Relaxed structures: Pna21 CdP2(100) on Fm-3m Cs2TeCl6(100)

2 cells of CdP2(100) on 1 of Cs2TeCl6(100), with [011] along [011]; the film is strained by +0.4% and −3.9% in the plane and +1.8% along its normal. The learned potential PET-MAD placed the film on the substrate, for up to three pairs of terminations. DFT then relaxed up to 6 Å on each side of the interface, with the rest of the substrate held and the rest of the film rigid, and the same atoms of each slab alone.

The interface (16 Cd, 24 Cl, 8 Cs, 32 P and 4 Te atoms), relaxed in r2SCAN+rVV10:
84
Lattice="7.3418 0 0 0 7.3418 0 0 0 56" pbc="T T F"
Cl 3.665 3.672 7.208
Cs 3.669 0.001 7.556
Te 3.674 3.671 9.799
Cl 5.466 1.849 9.856
Cl 1.875 1.853 9.857
Cl 1.876 5.484 9.86
Cl 5.469 5.486 9.854
Cl 3.676 3.669 12.345
Cs 0.005 3.668 12.413
Cs 3.674 7.341 12.486
Cl 7.339 7.338 12.494
Te 0 0 15.056
Cl 1.803 1.803 15.056
Cl 5.539 1.803 15.056
Cl 1.803 5.539 15.056
Cl 5.539 5.539 15.056
Cl 0 0 17.607
Cs 3.671 0 17.652
Cs 0 3.671 17.652
Cl 3.671 3.671 17.698
Cl 1.868 1.868 20.248
Cl 5.474 1.868 20.248
Te 3.671 3.671 20.248
Cl 1.868 5.474 20.248
Cl 5.474 5.474 20.248
Cl 3.668 3.67 22.793
Cs 7.338 3.666 22.839
Cs 3.655 7.332 22.889
Cl 7.319 7.323 22.997
Cl 1.785 1.784 25.365
Cl 5.531 1.798 25.369
Cl 1.776 5.54 25.4
Cl 5.535 5.531 25.403
Te 7.316 7.337 25.494
Cs 0.037 3.618 27.71
Cl 7.28 0.046 28.215
P 3.17 0.707 30.867
Cd 6.796 6.98 30.877
P 6.797 4.408 31.004
Cd 3.09 3.22 31.157
P 1.416 0.54 32.232
P 4.878 0.603 32.215
P 1.173 4.324 32.309
P 5.087 4.192 32.362
P 5.344 2.354 33.487
P 1.66 6.121 33.478
Cd 0.554 2.374 33.864
Cd 4.211 6.103 33.871
Cd 4.221 2.396 35.75
Cd 0.55 6.067 35.75
P 1.664 2.401 36.139
P 5.335 6.071 36.139
P 4.99 0.501 37.311
P 1.319 4.172 37.311
P 1.196 0.626 37.351
P 4.867 4.297 37.351
P 6.767 0.954 38.526
P 3.096 4.625 38.526
Cd 6.768 3.52 38.91
Cd 3.097 7.191 38.91
Cd 3.094 3.515 40.803
Cd 6.765 7.186 40.803
P 3.094 0.952 41.188
P 6.765 4.623 41.188
P 1.318 0.495 42.403
P 4.866 0.626 42.361
P 4.989 4.166 42.403
P 1.195 4.297 42.361
P 5.34 2.397 43.576
P 1.669 6.068 43.576
Cd 0.555 2.391 43.96
Cd 4.226 6.062 43.96
Cd 4.202 2.408 45.818
Cd 0.531 6.079 45.818
P 1.664 2.407 46.216
P 5.335 6.078 46.216
P 5.067 0.543 47.38
P 1.107 0.653 47.422
P 1.397 4.214 47.38
P 4.777 4.324 47.422
Cd 6.718 3.275 48.555
Cd 3.047 6.946 48.555
P 6.767 0.749 48.784
P 3.096 4.42 48.784

The strained slab of Pna21 CdP2(100) alone (16 Cd and 32 P atoms), relaxed in r2SCAN+rVV10:
48
Lattice="7.3418 0 0 0 7.3418 0 0 0 32" pbc="T T F"
P 3.17 0.679 7.043
P 6.841 4.35 7.042
Cd 3.105 3.202 7.269
Cd 6.776 6.872 7.269
P 1.45 0.505 8.436
P 4.848 0.598 8.419
P 5.121 4.176 8.436
P 1.177 4.269 8.419
P 5.359 2.375 9.625
P 1.688 6.045 9.625
Cd 0.567 2.365 10.022
Cd 4.238 6.036 10.022
Cd 4.261 2.352 11.894
Cd 0.59 6.023 11.894
P 1.704 2.356 12.283
P 5.375 6.027 12.283
P 5.03 0.457 13.455
P 1.236 0.582 13.495
P 1.359 4.128 13.455
P 4.907 4.253 13.495
P 6.807 0.91 14.67
P 3.136 4.581 14.67
Cd 6.808 3.476 15.054
Cd 3.137 7.147 15.054
Cd 3.134 3.471 16.947
Cd 6.805 7.141 16.947
P 3.134 0.908 17.331
P 6.805 4.579 17.331
P 1.357 0.451 18.547
P 4.906 0.582 18.505
P 5.028 4.122 18.547
P 1.235 4.253 18.505
P 5.38 2.353 19.72
P 1.709 6.024 19.72
Cd 0.595 2.347 20.104
Cd 4.266 6.018 20.104
Cd 4.241 2.364 21.962
Cd 0.57 6.035 21.962
P 1.704 2.363 22.36
P 5.375 6.034 22.36
P 5.107 0.499 23.524
P 1.436 4.17 23.524
P 1.146 0.609 23.566
P 4.817 4.28 23.566
Cd 6.758 3.231 24.699
Cd 3.087 6.901 24.699
P 6.807 0.705 24.928
P 3.136 4.376 24.928
